Relaxed surfaces of NaSeTeNb4Ta12W5 (P4/nmm)

Miller indices refer to the conventional cell with roughly a = 4.7 Å, c = 39.8 Å. A slab's termination, or an adsorbate's site, needn't be the most stable one. Unless it was free, the lattice is the bulk crystal's, which may come from another functional.

A (111) slab (8 Na, 32 Nb, 8 Se, 96 Ta, 8 Te and 40 W atoms), relaxed in r2SCAN with the first 66 atoms held:
192
Lattice="6.5865 0 0 3.2932 40.369 0 0 0 28.0291" pbc="T T F"
Ta 3.293 13.149 11.853
Ta 6.586 13.149 11.853
Ta 4.94 34.13 11.918
Ta 8.233 34.103 11.915
Ta 3.293 16.238 12.105
Ta 6.586 16.238 12.105
Se 8.233 36.992 12.152
Te 4.94 37.635 12.205
W 3.293 19.513 12.373
W 6.586 19.513 12.373
Te 4.94 1.39 12.542
Se 1.647 2.033 12.595
Ta 3.293 22.788 12.641
Ta 6.586 22.788 12.641
Ta 1.647 4.923 12.831
Ta 4.94 4.895 12.829
Ta 3.293 25.877 12.894
Ta 6.586 25.877 12.894
Ta 1.647 8.18 13.098
Ta 4.94 8.188 13.099
W 3.293 29.127 13.16
W 6.586 29.127 13.16
Ta 1.647 11.295 13.353
Ta 4.94 11.291 13.353
Nb 3.293 32.405 13.429
Nb 6.586 32.405 13.429
W 1.647 14.564 13.62
W 4.94 14.563 13.62
Nb 3.293 35.671 13.696
Nb 6.586 35.671 13.696
Ta 1.647 17.83 13.888
Ta 4.94 17.833 13.888
Na 3.293 39.563 14.015
Na 6.586 39.563 14.015
Ta 4.94 20.927 14.141
Ta 8.233 20.924 14.141
Nb 3.293 3.086 14.333
Nb 6.586 3.086 14.333
W 4.94 24.193 14.409
W 8.233 24.194 14.409
Nb 3.293 6.352 14.6
Nb 6.586 6.352 14.6
Ta 4.94 27.462 14.676
Ta 8.233 27.466 14.677
W 3.293 9.63 14.869
W 6.586 9.63 14.869
Ta 4.94 30.577 14.931
Ta 8.233 30.569 14.93
Ta 3.293 12.881 15.135
Ta 6.586 12.881 15.135
Ta 4.94 33.834 15.198
Ta 8.233 33.862 15.2
Ta 3.293 15.969 15.388
Ta 6.586 15.969 15.388
Se 4.94 36.724 15.434
Te 8.233 37.367 15.487
W 3.293 19.244 15.656
W 6.586 19.244 15.656
Te 1.647 1.122 15.824
Se 4.94 1.765 15.877
Ta 3.293 22.519 15.924
Ta 6.586 22.519 15.924
Ta 1.647 4.627 16.111
Ta 4.94 4.655 16.114
Ta 3.293 25.608 16.177
Ta 6.586 25.608 16.177
Na 4.06 39.036 7.226
Nb 3.27 4.414 7.682
Nb 6.565 4.418 7.681
Ta 4.94 21.304 7.805
Ta 8.232 21.277 7.798
Nb 3.262 6.974 7.945
Nb 6.598 6.979 7.947
W 4.94 24.478 8.163
W 8.232 24.664 8.21
Ta 4.939 28.045 8.28
Ta 8.229 27.979 8.296
Se 5.012 36.604 8.271
Ta 4.938 30.946 8.517
Ta 8.222 30.929 8.537
W 3.289 10.001 8.613
W 6.58 10.002 8.613
Te 1.603 2.221 8.806
Ta 3.292 13.453 8.78
Ta 6.586 13.453 8.78
Ta 4.9 34.087 8.797
Te 8.287 38.03 8.811
Se 4.917 2.674 8.921
Ta 8.244 34.285 8.921
Ta 3.298 16.53 8.995
Ta 6.58 16.53 8.995
W 3.286 19.779 9.128
W 6.592 19.778 9.128
Ta 3.284 22.928 9.413
Ta 6.594 22.929 9.414
Ta 1.631 5.293 9.578
Ta 4.926 5.347 9.574
Ta 3.315 26.118 9.619
Ta 6.563 26.117 9.62
Ta 1.642 8.427 9.872
Ta 4.934 8.429 9.874
W 3.288 29.358 9.895
W 6.588 29.357 9.899
Na 3.561 0.05 9.977
Ta 1.645 11.573 10.073
Ta 4.938 11.575 10.073
Nb 3.267 32.587 10.174
Nb 6.599 32.597 10.165
Nb 3.319 35.954 10.223
Nb 6.622 35.95 10.236
W 4.939 14.85 10.318
W 1.646 14.851 10.314
Ta 1.647 18.083 10.611
Ta 4.939 18.082 10.613
Na 3.447 39.973 10.607
Ta 4.94 21.179 10.918
Ta 8.233 21.182 10.915
Nb 3.307 3.376 10.97
Nb 6.541 3.366 10.969
W 4.939 24.448 11.148
W 8.234 24.477 11.143
Nb 3.284 6.666 11.361
Nb 6.585 6.667 11.361
Ta 4.939 27.686 11.417
Ta 8.233 27.684 11.417
W 3.293 9.922 11.613
W 6.583 9.922 11.613
Ta 4.941 30.824 11.681
Ta 8.231 30.852 11.675
Ta 1.645 7.933 16.348
Ta 4.942 7.905 16.354
W 3.293 28.835 16.416
W 6.59 28.835 16.416
Ta 1.648 11.071 16.612
Ta 4.94 11.073 16.612
Nb 3.303 32.091 16.668
Nb 6.588 32.09 16.668
W 1.648 14.31 16.882
W 4.939 14.28 16.886
Ta 1.647 17.578 17.111
Ta 4.94 17.575 17.114
Nb 3.279 35.381 17.059
Nb 6.632 35.391 17.06
Ta 4.94 20.674 17.418
Ta 8.234 20.675 17.416
Na 6.433 39.153 17.422
W 4.94 23.906 17.715
W 8.234 23.907 17.712
Nb 3.267 2.803 17.806
Nb 6.551 2.807 17.793
Nb 3.32 6.17 17.855
Nb 6.574 6.16 17.864
Ta 4.941 27.184 17.956
Ta 8.235 27.183 17.956
W 3.299 9.399 18.134
W 6.585 9.4 18.13
Na 9.612 38.707 18.052
Ta 4.945 30.33 18.157
Ta 8.239 30.328 18.155
Ta 3.272 12.639 18.41
Ta 6.61 12.64 18.409
Ta 8.247 33.41 18.455
Ta 4.955 33.464 18.451
Ta 3.302 15.829 18.616
Ta 6.579 15.828 18.615
W 3.3 18.978 18.901
W 6.581 18.979 18.901
Ta 3.288 22.227 19.034
Ta 6.593 22.228 19.034
Ta 4.929 4.472 19.108
Se 8.256 36.083 19.108
Te 4.886 0.727 19.218
Ta 1.687 4.67 19.232
Ta 3.294 25.305 19.249
Ta 6.587 25.304 19.249
Te 4.983 36.536 19.223
W 3.297 28.756 19.417
W 6.593 28.755 19.416
Ta 1.648 7.811 19.512
Ta 4.951 7.828 19.492
Ta 1.647 10.713 19.749
Ta 4.944 10.778 19.733
Se 1.575 2.153 19.758
W 4.941 14.093 19.819
W 1.647 14.279 19.866
Nb 3.325 31.783 20.084
Nb 6.575 31.778 20.082
Ta 1.646 17.453 20.224
Ta 4.941 17.48 20.231
Nb 3.317 34.343 20.347
Nb 6.608 34.339 20.348
Na 5.819 40.09 20.803

A (212) slab (10 Na, 40 Nb, 10 Se, 120 Ta, 10 Te and 50 W atoms), relaxed in r2SCAN with the first 110 atoms held:
240
Lattice="10.4142 0 0 2.0828 40.4495 0 0 0 27.8074" pbc="T T F"
Nb 8.331 7.787 11.61
Se 2.083 38.286 11.594
Ta 1.041 17.493 11.652
Ta 4.166 27.219 11.692
Nb 7.29 37.102 11.716
Ta 3.124 6.227 11.772
W 6.248 15.955 11.812
Nb 8.331 4.527 11.948
W 9.373 25.674 11.852
Ta 2.083 35.402 11.892
Ta 1.041 14.41 11.972
Ta 4.166 24.137 12.011
Se 3.124 3.343 12.07
Ta 6.248 12.69 12.15
Nb 7.29 33.842 12.054
Ta 9.373 22.41 12.19
Ta 2.083 32.152 12.229
Na 8.331 0.643 12.35
W 1.041 11.166 12.307
W 4.166 20.868 12.35
W 7.29 30.571 12.392
Ta 6.248 9.593 12.47
Ta 9.373 19.323 12.51
Nb 1.041 7.894 12.646
Ta 2.083 29.043 12.55
Te 5.207 39.035 12.563
Ta 4.166 17.6 12.688
Ta 7.29 27.327 12.728
Ta 6.248 6.307 12.811
W 9.373 16.063 12.847
Nb 10.414 37.209 12.752
W 2.083 25.781 12.888
Ta 5.207 35.537 12.925
Nb 1.041 4.635 12.984
Ta 4.166 14.517 13.007
Ta 7.29 24.244 13.047
Nb 10.414 33.95 13.089
Te 6.248 2.809 13.173
Ta 9.373 12.801 13.185
Ta 2.083 22.521 13.226
W 4.166 11.273 13.343
Ta 5.207 32.251 13.265
Na 1.041 0.751 13.386
W 7.29 20.976 13.386
W 10.414 30.678 13.428
Ta 9.373 9.692 13.507
Ta 2.083 19.433 13.545
Ta 5.207 29.154 13.586
Nb 4.166 8.001 13.682
Ta 7.29 17.707 13.724
Se 8.331 38.501 13.665
Ta 9.373 6.442 13.844
Ta 10.414 27.434 13.764
Nb 3.124 37.316 13.788
W 2.083 16.17 13.883
W 5.207 25.889 13.924
Nb 4.166 4.742 14.02
Ta 7.29 14.624 14.043
Ta 8.331 35.617 13.964
Se 9.373 3.558 14.142
Ta 10.414 24.351 14.083
Nb 3.124 34.057 14.125
Ta 2.083 12.904 14.221
Ta 5.207 22.625 14.262
Ta 8.331 32.366 14.3
Na 4.166 0.858 14.422
W 7.29 11.38 14.379
W 10.414 21.083 14.422
Ta 2.083 9.807 14.542
W 3.124 30.785 14.464
Ta 5.207 19.537 14.582
Ta 8.331 29.258 14.622
Te 11.456 39.25 14.635
Nb 7.29 8.109 14.718
Ta 10.414 17.814 14.76
Ta 3.124 27.541 14.8
Nb 6.248 37.424 14.824
Ta 2.083 6.521 14.882
W 5.207 16.278 14.919
W 8.331 25.995 14.96
Ta 11.456 35.752 14.997
Nb 7.29 4.849 15.055
Ta 10.414 14.732 15.079
Ta 3.124 24.458 15.119
Te 2.083 3.023 15.244
Nb 6.248 34.164 15.161
Ta 5.207 13.015 15.257
Ta 8.331 22.735 15.298
Ta 11.456 32.465 15.337
W 10.414 11.487 15.415
Na 7.29 0.965 15.458
W 3.124 21.19 15.458
W 6.248 30.893 15.5
Ta 5.207 9.906 15.579
Ta 8.331 19.648 15.617
Ta 11.456 29.369 15.658
Se 4.166 38.715 15.737
Nb 10.414 8.216 15.754
Ta 3.124 17.922 15.796
Ta 6.248 27.648 15.836
Ta 5.207 6.656 15.915
Nb 9.373 37.531 15.86
W 8.331 16.384 15.955
W 11.456 26.103 15.996
Ta 4.166 35.831 16.036
Nb 10.414 4.956 16.091
Ta 3.124 14.839 16.115
Se 5.207 3.772 16.214
Ta 6.248 24.566 16.155
Nb 9.373 34.271 16.197
Se 10.15 36.929 6.858
Na 10.811 39.511 7.586
Nb 5.418 35.944 7.674
Ta 10.604 34.655 7.926
Te 3.158 37.85 7.948
Nb 5.29 33.23 8.012
Ta 10.502 31.575 8.311
W 5.237 30.119 8.52
Ta 10.415 28.614 8.638
Nb 8.319 36.452 8.608
Ta 5.212 26.885 8.808
Nb 8.392 33.419 8.848
Ta 3.151 34.904 8.757
W 10.421 25.357 9.004
Ta 5.224 23.848 9.13
Ta 3.212 31.731 9.166
Ta 10.424 22.084 9.316
W 8.449 30.232 9.341
Se 6.262 37.843 9.314
W 5.206 20.573 9.502
Ta 3.212 28.687 9.459
Nb 11.431 36.739 9.488
Ta 10.422 19.043 9.632
Ta 8.419 26.979 9.647
Ta 5.212 17.285 9.811
W 3.25 25.451 9.811
Ta 6.258 35.043 9.9
Na 3.395 40.406 9.94
W 10.396 15.762 9.989
Ta 8.42 23.917 9.961
Ta 5.197 14.243 10.125
Ta 3.215 22.189 10.141
Nb 11.493 33.482 10.054
Ta 6.258 31.897 10.199
Ta 10.396 12.478 10.306
W 8.455 20.652 10.314
W 11.485 30.309 10.346
Te 9.384 38.746 10.294
W 5.192 10.97 10.494
Ta 3.211 19.119 10.459
Ta 6.257 28.799 10.502
Te 10.262 3.015 10.581
Ta 10.43 9.418 10.647
Ta 8.411 17.382 10.641
Nb 4.161 36.958 10.612
Nb 5.193 7.683 10.73
Ta 11.461 27.105 10.673
W 3.242 15.851 10.805
W 6.271 25.56 10.808
Ta 9.394 35.279 10.816
Na 5.059 0.571 10.998
Ta 10.333 6.042 10.973
Ta 8.41 14.318 10.957
Ta 11.459 24.007 10.99
Nb 4.161 33.686 11.03
Nb 5.229 4.758 11.073
Ta 3.198 12.583 11.126
Ta 6.252 22.314 11.167
Ta 9.367 32.028 11.204
W 8.446 11.034 11.318
W 11.479 20.756 11.309
W 4.169 30.442 11.374
Ta 3.196 9.518 11.482
Ta 6.249 19.208 11.488
Ta 9.374 28.905 11.539
Ta 8.33 13.153 16.269
Ta 11.455 22.85 16.319
Ta 4.094 32.54 16.325
W 3.121 11.616 16.434
W 6.225 21.302 16.498
W 9.258 31.024 16.489
Ta 8.337 10.03 16.603
Ta 1.038 19.745 16.64
Ta 4.092 29.475 16.682
Nb 2.061 37.3 16.734
Na 0.148 1.037 16.809
Nb 3.129 8.372 16.777
Ta 6.245 18.052 16.817
Ta 7.372 36.016 16.834
Ta 9.294 27.74 16.85
Ta 8.31 6.78 16.992
W 1.019 16.498 16.999
W 4.047 26.207 17.002
Ta 6.243 14.954 17.134
Nb 2.097 34.375 17.077
Nb 3.129 5.1 17.196
Ta 9.293 24.676 17.166
Ta 7.274 32.641 17.16
Te 7.442 39.043 17.227
Ta 1.032 13.26 17.305
Ta 4.078 22.939 17.349
W 2.098 31.089 17.313
Te 8.32 3.312 17.514
W 6.219 11.749 17.461
W 9.249 21.407 17.493
Ta 7.308 29.58 17.501
Ta 1.032 10.162 17.608
Ta 4.075 19.869 17.667
Ta 2.093 27.815 17.682
Nb 6.211 8.576 17.754
Ta 9.284 18.141 17.846
W 7.308 26.297 17.819
Na 3.895 1.652 17.868
Ta 1.032 7.015 17.907
W 4.04 16.607 17.996
Ta 2.078 24.773 17.996
Ta 9.285 15.079 18.161
Ta 7.282 23.015 18.175
Nb 6.273 5.319 18.319
Ta 4.078 13.372 18.349
W 2.084 21.485 18.305
Se 1.028 4.215 18.493
W 9.255 11.826 18.467
Ta 7.28 19.974 18.492
Ta 4.078 10.327 18.641
Ta 2.066 18.211 18.678
W 7.283 16.701 18.803
Nb 9.312 8.639 18.959
Ta 2.078 15.173 18.999
Ta 4.139 7.154 19.051
Nb 9.385 5.606 19.2
Ta 7.289 13.444 19.169
W 2.053 11.94 19.288
Ta 7.202 10.483 19.496
Nb 2 8.829 19.795
Te 4.132 4.208 19.859
Ta 7.1 7.403 19.881
Nb 1.872 6.114 20.133
Na 6.893 2.547 20.222
Se 7.554 5.129 20.949
